Relaxed structures from a DFT study of interstitial H in amorphous In-Ga-Zn oxide (In:Ga:Zn = 2:1:2)

They can include metastable forms and reference structures, such as a clean host or a free molecule. Learned potentials proposed many of the starting structures, and made any amorphous part.

A periodic cell (Ga14HIn28O91Zn28, charge -1), relaxed in r2SCAN:
162
Lattice="12.712 0 0 0 12.712 0 0 0 12.712" pbc="T T T"
Ga 1.834 4.402 0.011
O 2.47 2.654 0.143
In 8.899 5.688 0.319
O 7.989 7.562 0.278
O 8.073 1.909 0.5
O 10.115 3.489 0.715
Zn 11.942 3.879 0.698
O 0.361 5.639 0.722
O 10.315 0.336 0.842
Zn 3.646 6.466 0.825
O 5.208 2.054 1.017
In 1.164 8.918 0.993
O 9.729 9.874 0.971
O 7.336 11.744 0.993
Zn 6.257 8.287 1.201
O 5.452 6.492 1.342
Zn 3.825 11.11 1.425
O 2.784 4.859 1.644
O 10.384 6.627 1.586
Zn 6.374 0.572 1.733
O 7.464 4.522 1.67
Ga 10.623 8.465 1.653
O 0.24 0.466 1.893
Zn 3.757 3.135 1.925
O 4.788 9.466 1.965
O 2.263 10.28 2.19
Zn 8.342 10.477 2.188
In 8.788 2.905 2.315
O 12.678 3.465 2.495
O 1.745 7.439 2.521
O 12.199 9.099 2.546
Ga 1.007 1.937 2.721
Ga 6.172 5.533 2.699
O 4.959 12.131 2.724
In 11.101 0.072 2.756
In 1.071 5.359 2.811
O 2.774 1.821 2.937
O 7.094 9.24 2.886
O 7.252 1.647 3.284
O 5.119 4.039 3.315
In 3.442 8.521 3.31
O 9.534 11.537 3.305
Ga 5.746 10.519 3.444
Zn 10.452 6.26 3.55
O 9.864 8.405 3.642
O 9.984 1.559 3.744
O 9.682 4.377 3.656
Ga 0.313 8.022 3.831
Zn 1.372 10.759 3.765
Zn 3.685 0.384 3.901
O 12.35 6.335 3.988
O 4.528 6.85 3.995
O 7.217 6.296 4.088
Ga 5.925 2.591 4.225
Zn 8.028 8.168 4.178
O 12.272 11.57 4.212
O 0.231 1.729 4.465
O 2.059 4.567 4.466
Zn 3.826 5.118 4.534
In 8.368 0.202 4.567
In 11.13 3.122 4.571
O 4.505 9.803 4.631
In 10.672 10.148 4.55
O 1.711 8.96 4.666
O 6.905 11.412 4.658
O 2.281 12.116 4.869
O 4.834 1.419 5.064
Ga 0.646 0.11 5.232
In 8.309 4.931 5.359
O 6.797 3.49 5.547
O 11.994 8.717 5.604
Zn 1.472 3.351 5.668
O 10.037 6.191 5.723
In 5.723 7.149 5.711
O 9.537 11.317 5.912
O 7.295 8.645 5.997
O 12.246 3.672 6.232
O 9.539 3.397 6.265
O 4.482 5.389 6.374
O 7.664 0.64 6.548
Zn 1.113 8.634 6.493
In 3.915 10.168 6.531
Zn 5.671 0.629 6.607
Ga 10.919 7.573 6.552
In 7.441 10.758 6.59
O 12.584 0.013 6.853
O 7.233 5.907 7.01
O 1.741 2.215 7.12
O 4.552 8.216 7.091
Zn 10.6 12.348 7.062
In 5.765 4.002 7.287
O 5.414 11.436 7.282
In 10.707 4.724 7.376
O 9.706 8.604 7.444
O 2.026 10.127 7.385
Zn 8.616 2.115 7.452
Zn 7.983 7.64 7.596
In 12.425 2.105 7.781
O 1.646 7.331 7.752
O 4.827 2.093 7.879
In 3.677 6.549 8.035
O 11.579 6.592 7.989
O 10.39 1.327 8.091
Ga 3.048 1.639 8.256
O 2.903 12.544 8.434
O 8.256 10.696 8.521
In 0.938 11.661 8.456
O 7.324 3.118 8.599
O 11.115 11.273 8.616
O 2.542 4.915 8.782
In 0.644 5.737 8.789
Ga 9.924 9.886 8.762
O 12.089 3.926 8.955
O 9.532 5.13 9.066
O 5.361 5.154 9.1
Zn 2.203 9.008 9.116
Zn 4.55 11.719 9.164
O 0.227 0.787 9.379
Zn 6.127 1.867 9.505
In 7.484 5.155 9.535
O 7.966 7.33 9.568
Zn 10.154 6.954 9.699
O 0.62 9.969 9.739
O 3.465 7.666 9.836
Zn 7.718 11.992 9.862
O 5.973 0.031 9.973
In 10.913 0.238 9.964
O 2.838 2.285 10.006
O 3.545 10.349 10.132
In 3.884 4.129 10.206
O 10.481 8.844 10.211
Zn 10.715 4.131 10.423
O 0.42 6.715 10.62
O 9.067 0.419 10.937
H 9.773 2.891 10.896
In 0.963 2.025 10.985
O 5.268 2.731 11.095
Zn 2.233 6.918 11.107
Ga 12.074 9.668 11.106
In 7.746 8.544 11.232
Zn 4.191 8.824 11.231
O 7.884 10.6 11.252
Zn 2.466 11.22 11.421
O 10.523 5.856 11.481
O 11.213 11.304 11.464
O 7.614 4.763 11.574
O 11.685 1.387 11.665
O 0.31 3.832 11.716
O 1.815 0.277 11.809
O 3.149 5.307 11.755
O 5.846 9.093 12.04
In 3.879 1.291 12.123
Ga 12.091 6.554 12.149
Ga 9.802 1.839 12.336
Zn 6.119 11.055 12.29
O 0.866 10.511 12.372
In 9.27 11.558 12.495
O 4.331 11.942 12.45
O 2.819 8.03 12.625
O 12.026 8.363 12.589
In 6.617 3.3 12.662
In 12.617 12.411 12.693

A periodic cell (Ga14HIn28O91Zn28, charge -1), relaxed in HSE06:
162
Lattice="12.712 0 0 0 12.712 0 0 0 12.712" pbc="T T T"
Ga 1.84 4.398 0.01
O 2.505 2.665 0.146
In 8.889 5.709 0.312
O 7.952 7.551 0.255
O 8.079 1.907 0.496
O 10.134 3.442 0.722
Zn 11.951 3.869 0.679
O 0.361 5.643 0.697
O 10.305 0.306 0.836
Zn 3.646 6.468 0.823
O 5.224 2.067 1.024
In 1.163 8.917 0.972
O 9.713 9.858 0.986
O 7.343 11.756 0.98
Zn 6.236 8.292 1.216
O 5.441 6.499 1.386
Zn 3.821 11.108 1.446
O 2.784 4.867 1.635
O 10.317 6.641 1.628
Zn 6.374 0.572 1.746
O 7.479 4.516 1.656
Ga 10.556 8.47 1.759
O 0.214 0.459 1.889
Zn 3.748 3.138 1.932
O 4.769 9.462 1.994
O 2.243 10.275 2.179
Zn 8.329 10.507 2.191
In 8.791 2.896 2.3
O 0.033 3.473 2.432
O 1.752 7.443 2.509
O 12.193 9.075 2.514
In 11.079 0.062 2.742
Ga 0.995 1.929 2.707
Ga 6.196 5.508 2.69
O 4.962 12.129 2.735
In 1.081 5.355 2.797
O 2.76 1.818 2.93
O 7.083 9.26 2.886
O 7.259 1.657 3.292
O 5.128 4.046 3.326
In 3.424 8.528 3.328
O 9.523 11.543 3.328
Ga 5.729 10.518 3.462
Zn 10.469 6.189 3.555
O 9.969 1.533 3.748
O 9.67 4.328 3.674
O 9.849 8.457 3.666
Ga 0.312 8.02 3.798
Zn 1.367 10.766 3.76
Zn 3.678 0.398 3.908
O 12.36 6.336 3.961
O 7.214 6.289 4.082
O 4.497 6.886 4.055
Ga 5.935 2.6 4.234
Zn 8.006 8.176 4.174
O 12.243 11.573 4.203
O 0.189 1.742 4.447
O 2.057 4.576 4.462
In 8.352 0.197 4.571
In 11.054 3.068 4.642
Zn 3.822 5.136 4.55
O 1.683 8.961 4.65
O 4.463 9.839 4.637
In 10.662 10.17 4.585
O 6.904 11.405 4.674
O 2.235 12.154 4.831
O 4.852 1.417 5.058
Ga 0.607 0.121 5.212
In 8.298 4.938 5.367
Zn 1.422 3.349 5.636
O 6.79 3.507 5.557
O 11.976 8.723 5.603
O 10.033 6.18 5.696
In 5.732 7.126 5.726
O 9.532 11.319 5.933
O 7.282 8.645 5.998
O 12.213 3.647 6.237
O 9.522 3.414 6.292
O 4.489 5.385 6.397
O 7.673 0.654 6.538
Ga 10.912 7.56 6.53
Zn 1.107 8.652 6.482
Zn 5.68 0.626 6.604
In 3.959 10.129 6.559
In 7.444 10.746 6.591
O 12.592 0.011 6.853
O 7.229 5.917 6.997
O 1.729 2.242 7.118
O 4.589 8.201 7.112
Zn 10.605 12.351 7.082
In 5.772 4.007 7.301
O 5.426 11.426 7.279
In 10.704 4.726 7.39
O 2.058 10.136 7.367
Zn 8.618 2.112 7.475
O 9.706 8.57 7.452
Zn 7.968 7.645 7.61
O 1.656 7.337 7.728
In 12.431 2.109 7.8
O 4.828 2.106 7.873
O 11.601 6.568 7.937
In 3.673 6.557 8.033
O 10.406 1.334 8.103
Ga 3.044 1.668 8.241
In 0.981 11.683 8.434
O 2.916 12.574 8.425
O 8.245 10.662 8.514
O 7.324 3.126 8.611
O 11.086 11.276 8.631
O 2.555 4.941 8.789
In 0.655 5.739 8.753
Ga 9.922 9.873 8.751
O 12.089 3.937 8.942
O 5.378 5.137 9.118
O 9.531 5.152 9.072
Zn 2.21 9.025 9.103
Zn 4.561 11.737 9.157
O 0.236 0.784 9.376
Zn 6.109 1.875 9.511
In 7.489 5.146 9.556
O 7.943 7.326 9.586
Zn 10.144 6.964 9.715
O 0.639 10.013 9.716
O 3.462 7.679 9.822
Zn 7.735 11.97 9.865
O 6.001 0.03 9.952
In 10.935 0.224 9.975
O 2.827 2.316 9.982
O 3.556 10.368 10.126
In 3.885 4.131 10.207
O 10.518 8.841 10.179
Zn 10.723 4.139 10.427
O 0.441 6.678 10.582
O 9.094 0.391 10.939
H 9.793 2.866 10.89
In 0.979 2.017 10.979
O 5.259 2.725 11.108
Zn 2.248 6.899 11.09
Ga 12.099 9.672 11.08
In 7.689 8.537 11.231
Zn 4.17 8.836 11.23
O 7.897 10.576 11.255
Zn 2.485 11.244 11.42
O 10.531 5.86 11.502
O 11.236 11.293 11.475
O 7.622 4.75 11.584
O 11.706 1.36 11.669
O 0.335 3.809 11.714
O 1.834 0.302 11.814
O 3.157 5.296 11.751
O 5.824 9.11 12.048
Ga 12.122 6.564 12.113
In 3.89 1.3 12.159
Ga 9.814 1.807 12.346
Zn 6.124 11.067 12.298
O 0.9 10.531 12.368
O 12.101 8.366 12.519
In 9.294 11.521 12.482
O 4.33 11.959 12.467
O 2.815 8.023 12.61
In 6.633 3.281 12.654
In 12.644 12.402 12.69

A periodic cell (Ga14In28O91Zn28), relaxed in r2SCAN:
161
Lattice="12.712 0 0 0 12.712 0 0 0 12.712" pbc="T T T"
Ga 1.785 4.404 0.003
O 2.239 2.62 0.074
In 8.901 5.677 0.332
O 7.973 7.526 0.262
O 8.021 1.82 0.606
O 10.09 3.37 0.635
O 0.372 5.579 0.748
Zn 11.898 3.858 0.786
Zn 3.679 6.418 0.782
O 10.387 0.188 0.871
In 1.161 8.932 0.988
O 9.713 9.787 0.993
O 7.354 11.693 1.011
O 5.173 2.081 1.064
Zn 6.277 8.26 1.189
O 5.475 6.457 1.342
Zn 3.845 11.142 1.416
O 2.813 4.812 1.617
Zn 6.415 0.571 1.736
O 7.475 4.504 1.683
O 10.377 6.592 1.657
Ga 10.586 8.429 1.784
O 0.248 0.456 1.875
O 4.823 9.492 1.935
Zn 3.827 3.191 2.077
O 2.295 10.282 2.199
Zn 8.356 10.44 2.235
In 8.774 2.899 2.354
O 12.701 3.447 2.536
O 1.728 7.431 2.492
O 12.203 9.089 2.572
Ga 1.038 1.911 2.696
Ga 6.207 5.538 2.731
O 4.994 12.11 2.748
In 11.163 0.019 2.816
In 1.151 5.333 2.846
O 2.81 1.755 2.861
O 7.112 9.165 2.905
In 3.416 8.548 3.208
O 7.261 1.631 3.335
O 9.584 11.489 3.327
O 5.161 4.056 3.393
Ga 5.784 10.483 3.419
Zn 10.505 6.185 3.603
O 10.016 1.519 3.736
O 9.702 4.322 3.66
O 9.877 8.402 3.693
Ga 0.331 7.997 3.838
Zn 1.35 10.735 3.751
Zn 3.734 0.385 3.901
O 4.477 6.88 3.912
O 12.413 6.294 4.006
O 7.226 6.268 4.14
Zn 8.049 8.083 4.204
Ga 5.956 2.587 4.289
O 12.339 11.554 4.268
O 0.331 1.669 4.464
O 2.191 4.527 4.472
In 8.392 0.162 4.578
In 11.143 3.074 4.593
O 1.743 8.956 4.649
In 10.695 10.128 4.619
O 6.955 11.344 4.64
Zn 3.924 5.17 4.668
O 4.617 9.663 4.665
O 2.405 12.007 4.948
O 4.823 1.434 5.091
Ga 0.765 0.083 5.291
In 8.333 4.913 5.404
Zn 1.497 3.308 5.626
O 6.821 3.473 5.616
In 5.464 7.644 5.566
O 12.019 8.672 5.606
O 10.088 6.147 5.696
O 9.544 11.316 5.932
O 7.287 8.589 6.056
O 12.283 3.641 6.209
O 9.584 3.351 6.271
O 4.732 5.651 6.389
In 3.749 10.442 6.401
O 7.669 0.607 6.547
Zn 1.128 8.649 6.483
Ga 10.938 7.524 6.561
In 7.411 10.765 6.615
Zn 5.686 0.705 6.66
O 12.602 0.002 6.86
O 1.783 2.121 7.041
O 4.394 8.464 7.142
Zn 10.62 12.345 7.064
O 5.378 11.495 7.229
O 7.617 5.637 7.324
In 5.864 4.104 7.352
In 10.729 4.644 7.441
O 9.71 8.587 7.398
O 1.934 10.191 7.363
Zn 8.621 2.086 7.454
Zn 8.02 7.524 7.587
In 12.482 2.065 7.754
O 1.689 7.377 7.752
O 4.843 2.16 7.904
O 11.573 6.54 8.008
O 10.408 1.324 8.095
In 3.779 6.647 8.051
Ga 3.072 1.649 8.248
O 2.912 12.546 8.424
O 8.268 10.678 8.523
In 0.913 11.672 8.507
O 11.118 11.261 8.62
O 7.367 3.03 8.66
O 2.662 4.952 8.665
In 0.745 5.752 8.697
Ga 9.94 9.848 8.738
O 12.321 3.893 8.887
Zn 2.279 9.055 9.069
O 5.455 5.169 9.17
Zn 4.554 11.706 9.151
O 9.783 4.865 9.303
O 0.197 0.781 9.408
Zn 6.111 1.85 9.546
In 7.671 5.041 9.541
O 8.138 7.247 9.602
Zn 10.223 6.899 9.764
O 0.687 9.982 9.791
In 10.857 0.241 9.948
O 3.485 7.677 9.865
Zn 7.712 11.962 9.868
O 5.983 0 9.965
O 2.791 2.337 9.969
In 3.911 4.141 10.163
O 10.546 8.832 10.185
O 3.558 10.359 10.151
Zn 11.259 4.297 10.533
O 0.426 6.59 10.609
O 9.039 0.464 11.014
In 0.94 2.046 10.969
O 5.223 2.706 11.137
Zn 2.222 6.933 11.092
Ga 12.092 9.669 11.094
In 7.751 8.502 11.21
O 7.909 10.565 11.235
Zn 4.189 8.839 11.263
Zn 2.423 11.215 11.398
O 11.209 11.309 11.438
O 11.522 1.484 11.601
O 7.713 4.635 11.591
O 10.559 5.899 11.589
O 0.14 3.834 11.683
O 3.095 5.275 11.723
O 1.763 0.27 11.774
O 5.868 9.092 12.03
In 3.809 1.329 12.2
Ga 12.146 6.579 12.194
Zn 6.119 11.055 12.295
O 0.854 10.545 12.413
Ga 9.762 1.641 12.493
In 9.289 11.442 12.502
O 4.332 11.987 12.462
O 2.827 8.011 12.634
O 12.098 8.372 12.567
In 6.61 3.269 12.684
In 12.58 12.432 12.673

A periodic cell (Ga14HIn28O91Zn28, charge +1), relaxed in r2SCAN:
162
Lattice="12.712 0 0 0 12.712 0 0 0 12.712" pbc="T T T"
In 6.515 3.44 0.035
Ga 1.797 4.258 0.027
O 2.47 2.509 0.12
O 7.915 7.47 0.31
In 0.53 11.866 0.341
In 8.941 5.677 0.413
O 7.891 1.961 0.562
O 9.963 3.619 0.749
O 0.352 5.549 0.701
Zn 3.759 6.197 0.665
O 10.211 0.499 0.759
Zn 11.839 3.816 0.765
In 1.963 8.923 0.876
O 9.638 9.791 0.945
O 7.358 11.752 0.998
O 5.19 2.071 1.064
Zn 6.106 8.247 1.108
Ga 10.883 8.538 1.31
O 5.43 6.47 1.423
Zn 3.777 11.227 1.472
O 2.761 4.766 1.629
Zn 6.49 0.639 1.666
O 0.121 0.701 1.693
O 4.005 9.288 1.738
O 7.414 4.546 1.769
O 10.252 6.858 1.828
O 1.802 10.936 1.82
Zn 3.757 3.084 1.991
Zn 8.275 10.443 2.178
In 8.739 2.939 2.382
O 1.698 7.532 2.45
In 11.064 0.141 2.618
O 12.623 3.502 2.558
Ga 0.962 1.971 2.747
O 11.889 9.232 2.749
O 6.739 9.335 2.733
O 4.934 12.164 2.726
In 1.086 5.37 2.791
Ga 6.132 5.543 2.81
O 2.724 1.802 2.959
H 9.661 8.131 3.183
O 9.54 11.553 3.206
O 7.271 1.62 3.322
O 5.107 3.994 3.357
In 3.48 8.325 3.515
Zn 10.572 6.096 3.605
Ga 5.731 10.723 3.57
O 9.996 1.572 3.733
O 9.688 4.354 3.695
Ga 0.272 8.109 3.725
Zn 1.406 10.834 3.681
Zn 3.646 0.431 3.964
O 12.425 6.396 3.968
O 9.453 8.584 4.019
O 7.202 6.344 4.148
O 4.582 6.708 4.071
O 12.293 11.71 4.133
Zn 7.572 8.339 4.215
Ga 5.961 2.573 4.26
O 0.263 1.758 4.516
O 2.037 4.565 4.468
O 1.688 9.057 4.549
In 10.746 10.238 4.467
In 8.459 0.202 4.581
In 11.123 3.087 4.643
Zn 3.831 4.963 4.607
O 4.449 9.879 4.555
O 7.035 11.366 4.666
O 2.287 12.105 4.9
O 4.856 1.409 5.087
Ga 0.649 0.118 5.268
In 8.343 4.977 5.38
O 6.824 3.523 5.553
O 11.964 8.757 5.586
Zn 1.43 3.324 5.656
O 10.111 6.186 5.709
In 5.758 7.005 5.845
O 9.599 11.38 5.879
O 7.153 8.694 6.115
O 9.535 3.422 6.282
O 12.245 3.686 6.272
O 4.504 5.269 6.418
Zn 1.059 8.701 6.43
In 3.901 10.175 6.502
Zn 5.707 0.644 6.63
O 7.685 0.616 6.553
Ga 10.886 7.627 6.561
In 7.503 10.793 6.639
O 12.617 0.004 6.917
O 4.38 8.154 6.899
O 1.757 2.196 7.134
O 7.292 5.925 7.06
Zn 10.633 12.34 7.113
O 5.42 11.438 7.212
In 5.833 3.936 7.343
O 2.019 10.131 7.337
Zn 8.646 2.103 7.443
In 10.689 4.726 7.433
O 9.693 8.688 7.45
O 1.561 7.254 7.554
Zn 8 7.697 7.658
O 4.853 2.047 7.917
In 12.469 2.139 7.855
In 3.548 6.499 7.89
O 10.426 1.371 8.04
O 11.47 6.646 8.051
Ga 3.066 1.593 8.251
In 0.907 11.664 8.499
O 2.874 12.509 8.498
O 7.377 3.062 8.632
O 8.227 10.652 8.568
In 0.602 5.76 8.687
O 2.515 4.92 8.811
Ga 9.928 9.902 8.84
O 11.016 11.383 8.787
O 12.158 3.974 8.939
O 5.435 5.096 9.126
Zn 2.218 9.019 9.054
Zn 4.62 11.708 9.062
O 9.589 5.012 9.2
O 0.532 9.879 9.533
O 0.146 0.818 9.552
Zn 6.199 1.826 9.553
In 7.539 5.117 9.598
O 8.059 7.299 9.612
O 3.451 7.617 9.662
Zn 10.192 6.927 9.759
Zn 7.685 11.912 9.919
O 5.96 0 10.005
In 10.794 0.443 9.992
O 2.876 2.216 10.011
O 3.728 10.23 9.95
In 3.922 4.049 10.122
O 10.519 8.882 10.292
Zn 10.886 4.111 10.511
O 0.468 6.678 10.571
Zn 2.325 6.697 10.918
O 8.976 0.302 10.982
Zn 4.349 8.665 11.024
In 1.098 1.883 11.101
O 10.684 2.299 11.065
O 5.317 2.718 11.117
Ga 12.201 9.666 11.073
Zn 2.804 11.204 11.247
In 7.846 8.507 11.298
O 7.979 10.541 11.306
O 7.683 4.717 11.631
O 10.585 5.867 11.573
O 3.128 5.092 11.724
O 1.921 0.105 11.804
O 0.247 3.586 11.843
O 11.561 11.341 11.777
O 5.869 9.084 12.033
O 1.288 10.114 12.033
In 4.011 1.272 12.121
Ga 12.211 6.548 12.115
Zn 6.199 11.039 12.292
Ga 9.508 1.855 12.385
O 3.095 7.718 12.372
O 4.404 11.913 12.442
In 9.425 11.516 12.502
O 12.104 8.351 12.606

A periodic cell (Ga14HIn28O91Zn28, charge +1), relaxed in HSE06:
162
Lattice="12.712 0 0 0 12.712 0 0 0 12.712" pbc="T T T"
In 6.533 3.422 0.04
Ga 1.805 4.252 0.018
O 2.479 2.505 0.089
O 7.911 7.449 0.288
In 0.538 11.846 0.347
In 8.952 5.673 0.404
O 7.903 1.958 0.571
Zn 11.847 3.811 0.728
O 0.374 5.55 0.663
Zn 3.771 6.191 0.656
O 10.209 0.476 0.758
O 9.966 3.616 0.757
In 1.991 8.908 0.87
O 9.641 9.79 0.957
O 7.353 11.756 1.002
O 5.205 2.098 1.098
Zn 6.123 8.235 1.118
Ga 10.882 8.531 1.306
O 5.416 6.479 1.47
Zn 3.771 11.223 1.502
O 2.766 4.762 1.614
Zn 6.495 0.637 1.697
O 0.109 0.653 1.714
O 3.991 9.28 1.747
O 7.417 4.538 1.765
O 10.236 6.856 1.823
O 1.797 10.917 1.817
Zn 3.76 3.105 2.043
Zn 8.275 10.452 2.173
In 8.742 2.943 2.379
O 1.704 7.532 2.44
O 12.676 3.499 2.482
In 11.045 0.132 2.618
Ga 0.95 1.958 2.723
O 6.74 9.341 2.744
O 4.937 12.151 2.746
In 1.093 5.358 2.766
Ga 6.148 5.523 2.811
O 11.88 9.216 2.752
O 2.711 1.776 2.92
H 9.668 8.124 3.195
O 9.534 11.553 3.221
O 7.283 1.636 3.337
O 5.114 4.006 3.388
In 3.469 8.33 3.519
Zn 10.581 6.069 3.586
Ga 5.731 10.714 3.59
O 9.985 1.558 3.735
O 9.682 4.334 3.71
Ga 0.273 8.098 3.712
Zn 1.38 10.832 3.677
O 12.431 6.383 3.929
Zn 3.638 0.441 3.968
O 9.445 8.595 4.011
O 4.557 6.74 4.128
O 12.264 11.707 4.136
O 7.188 6.334 4.155
Zn 7.571 8.326 4.218
Ga 5.974 2.584 4.28
O 2.053 4.531 4.421
O 0.228 1.769 4.492
O 1.675 9.052 4.534
In 10.739 10.231 4.47
In 8.454 0.189 4.583
Zn 3.824 4.993 4.642
O 4.431 9.885 4.559
In 11.058 3.054 4.693
O 7.029 11.366 4.684
O 2.248 12.129 4.87
O 4.865 1.41 5.077
Ga 0.618 0.13 5.243
In 8.334 4.992 5.39
Zn 1.38 3.329 5.618
O 6.818 3.542 5.575
O 11.955 8.754 5.585
O 10.108 6.182 5.707
In 5.755 7 5.869
O 9.6 11.373 5.881
O 7.142 8.694 6.115
O 9.519 3.445 6.296
O 12.214 3.673 6.266
Zn 1.071 8.686 6.427
O 7.696 0.625 6.536
O 4.497 5.274 6.462
In 3.93 10.144 6.514
Zn 5.717 0.639 6.617
Ga 10.88 7.626 6.555
In 7.51 10.779 6.638
O 12.623 0.015 6.909
O 4.404 8.154 6.931
O 1.748 2.236 7.129
O 7.284 5.938 7.052
Zn 10.638 12.341 7.11
O 5.422 11.429 7.205
O 2.045 10.111 7.341
Zn 8.634 2.112 7.444
In 5.839 3.948 7.365
In 10.681 4.74 7.433
O 1.517 7.1 7.364
O 9.692 8.679 7.456
Zn 7.994 7.702 7.67
O 4.856 2.052 7.903
In 12.477 2.157 7.856
In 3.484 6.528 7.86
O 10.437 1.39 8.019
O 11.454 6.648 8.049
Ga 3.065 1.614 8.222
In 0.918 11.7 8.478
O 2.87 12.53 8.477
O 7.376 3.058 8.643
O 8.224 10.634 8.559
In 0.586 5.771 8.675
Ga 9.932 9.906 8.834
O 10.99 11.406 8.795
O 12.15 3.992 8.917
O 2.518 5.003 8.912
Zn 4.627 11.738 9.049
Zn 2.265 9.148 9.117
O 9.579 5.016 9.191
O 5.469 5.057 9.167
O 0.139 0.84 9.545
O 0.547 9.951 9.54
Zn 6.177 1.832 9.561
In 7.551 5.1 9.624
O 8.056 7.294 9.629
O 3.405 7.671 9.621
Zn 10.194 6.938 9.758
Zn 7.7 11.889 9.927
In 10.784 0.485 9.959
O 2.871 2.247 9.966
O 3.762 10.274 9.989
O 5.988 12.708 9.988
In 3.935 4.043 10.136
O 10.555 8.893 10.268
Zn 10.879 4.114 10.496
O 0.477 6.699 10.548
Zn 2.351 6.656 10.875
O 9.008 0.27 10.984
Zn 4.336 8.66 11.029
In 1.137 1.881 11.081
O 10.647 2.308 11.057
O 5.308 2.696 11.147
Ga 12.212 9.67 11.074
In 7.814 8.498 11.296
O 7.993 10.519 11.317
Zn 2.821 11.225 11.293
O 7.686 4.704 11.646
O 10.597 5.865 11.57
O 3.152 5.08 11.733
O 1.899 0.107 11.814
O 0.267 3.565 11.823
O 11.581 11.308 11.822
O 5.866 9.08 12.038
O 1.312 10.094 12.04
Ga 12.227 6.553 12.091
In 4.031 1.284 12.192
O 3.099 7.701 12.35
Zn 6.205 11.035 12.307
Ga 9.512 1.83 12.395
In 9.458 11.488 12.487
O 4.407 11.939 12.476
O 12.092 8.345 12.597

A periodic cell (Ga14HIn28O91Zn28, charge +1), relaxed in r2SCAN:
162
Lattice="12.712 0 0 0 12.712 0 0 0 12.712" pbc="T T T"
In 6.514 3.409 0.014
Ga 1.988 4.159 0.004
O 2.612 2.442 0.103
In 8.883 5.603 0.285
O 8.059 7.492 0.337
In 0.485 11.889 0.332
O 7.922 1.982 0.571
O 9.965 3.647 0.729
O 10.245 0.516 0.765
Zn 11.85 3.825 0.756
Zn 3.634 6.372 0.845
O 12.688 5.689 0.868
In 1.28 8.806 0.916
O 5.211 2.031 1.038
O 9.707 9.892 0.973
O 7.361 11.768 0.987
Zn 6.175 8.28 1.195
O 5.421 6.491 1.37
Zn 3.756 11.156 1.431
H 11.304 6.237 1.511
O 2.687 4.762 1.621
Ga 10.732 8.563 1.583
Zn 6.436 0.596 1.727
O 7.388 4.568 1.715
O 10.414 6.672 1.686
O 0.145 0.628 1.767
O 1.837 10.789 1.766
Zn 3.778 3.04 1.978
O 4.534 9.457 1.997
Zn 8.308 10.5 2.187
In 8.725 2.998 2.391
O 1.808 7.425 2.5
O 12.284 9.127 2.494
O 12.594 3.454 2.578
In 11.038 0.162 2.655
O 4.92 12.127 2.722
Ga 0.959 1.94 2.797
In 1.02 5.332 2.809
Ga 6.114 5.584 2.788
O 6.986 9.258 2.796
O 2.722 1.822 2.992
O 7.241 1.655 3.307
O 5.082 4.014 3.32
O 9.529 11.582 3.264
In 3.517 8.351 3.436
Ga 5.696 10.544 3.454
O 9.86 8.476 3.613
Zn 1.381 10.796 3.625
O 9.962 1.629 3.714
O 9.689 4.475 3.685
Zn 10.403 6.406 3.774
Ga 0.326 8.056 3.815
Zn 3.665 0.39 3.936
O 12.345 6.389 3.957
O 4.628 6.711 4.016
O 7.261 6.341 4.114
Zn 7.994 8.253 4.128
O 12.249 11.617 4.13
Ga 5.92 2.593 4.242
O 0.208 1.704 4.524
O 2.027 4.577 4.472
In 10.675 10.213 4.541
In 8.378 0.22 4.561
In 11.132 3.163 4.57
Zn 3.818 5.016 4.604
O 1.744 9.036 4.556
O 6.935 11.39 4.624
O 4.56 9.721 4.666
O 2.244 12.089 4.818
O 4.818 1.431 5.079
Ga 0.609 0.058 5.251
In 8.331 4.964 5.39
O 6.803 3.528 5.531
O 12.026 8.749 5.582
Zn 1.452 3.322 5.662
O 10.059 6.28 5.805
In 5.812 7.099 5.761
O 9.556 11.367 5.914
O 7.341 8.659 5.984
O 12.256 3.699 6.235
O 9.558 3.447 6.258
O 4.523 5.352 6.387
Zn 1.144 8.715 6.445
O 7.674 0.658 6.53
Zn 5.693 0.643 6.597
Ga 10.967 7.662 6.636
In 3.98 10.123 6.565
In 7.466 10.767 6.575
O 12.599 12.681 6.914
O 1.744 2.188 7.127
O 7.292 5.927 7.06
O 4.612 8.174 7.092
Zn 10.593 12.361 7.13
In 5.786 3.958 7.297
O 5.435 11.46 7.254
Zn 8.648 2.136 7.412
In 10.74 4.748 7.395
O 2.082 10.147 7.351
O 9.742 8.707 7.477
O 1.67 7.323 7.642
Zn 8.048 7.686 7.606
In 12.454 2.137 7.829
O 4.843 2.07 7.897
In 3.699 6.527 8.008
O 10.42 1.395 8.057
O 11.554 6.65 8.08
Ga 3.062 1.623 8.252
O 8.156 10.66 8.543
In 0.942 11.674 8.488
O 2.882 12.541 8.521
O 7.352 3.096 8.581
In 0.686 5.766 8.719
O 2.573 4.91 8.773
O 10.955 11.404 8.799
O 12.189 3.984 8.933
Ga 9.858 9.943 8.851
O 9.58 5.01 9.117
O 5.404 5.146 9.089
Zn 2.19 8.982 9.075
Zn 4.601 11.712 9.101
O 0.158 0.836 9.533
Zn 6.204 1.846 9.505
In 7.525 5.146 9.503
O 0.492 9.887 9.487
O 8.075 7.312 9.591
Zn 10.172 6.943 9.714
O 3.441 7.619 9.807
Zn 7.654 11.934 9.912
O 5.925 0.044 10.043
In 10.816 0.434 10.026
O 2.874 2.252 10.01
O 3.688 10.233 9.981
In 3.935 4.085 10.145
O 10.468 8.909 10.293
Zn 10.814 4.09 10.418
O 0.498 6.648 10.617
O 8.955 0.366 10.969
Ga 12.118 9.733 11.029
In 1.104 1.889 11.087
O 10.787 2.311 11.116
O 5.328 2.73 11.082
Zn 2.313 6.794 11.104
Zn 4.298 8.721 11.145
In 7.868 8.503 11.301
O 7.971 10.551 11.295
Zn 2.716 11.155 11.279
O 7.641 4.684 11.537
O 10.534 5.852 11.469
O 11.5 11.445 11.691
O 1.885 0.098 11.8
O 3.205 5.175 11.764
O 0.387 3.634 11.949
In 4.101 1.203 12.048
O 1.124 10.141 12.009
Ga 12.113 6.582 12.061
O 5.898 9.035 12.061
Zn 6.198 10.998 12.318
Ga 9.536 1.88 12.399
O 4.389 11.851 12.41
In 9.392 11.57 12.488
O 2.909 7.908 12.602
O 11.994 8.367 12.617
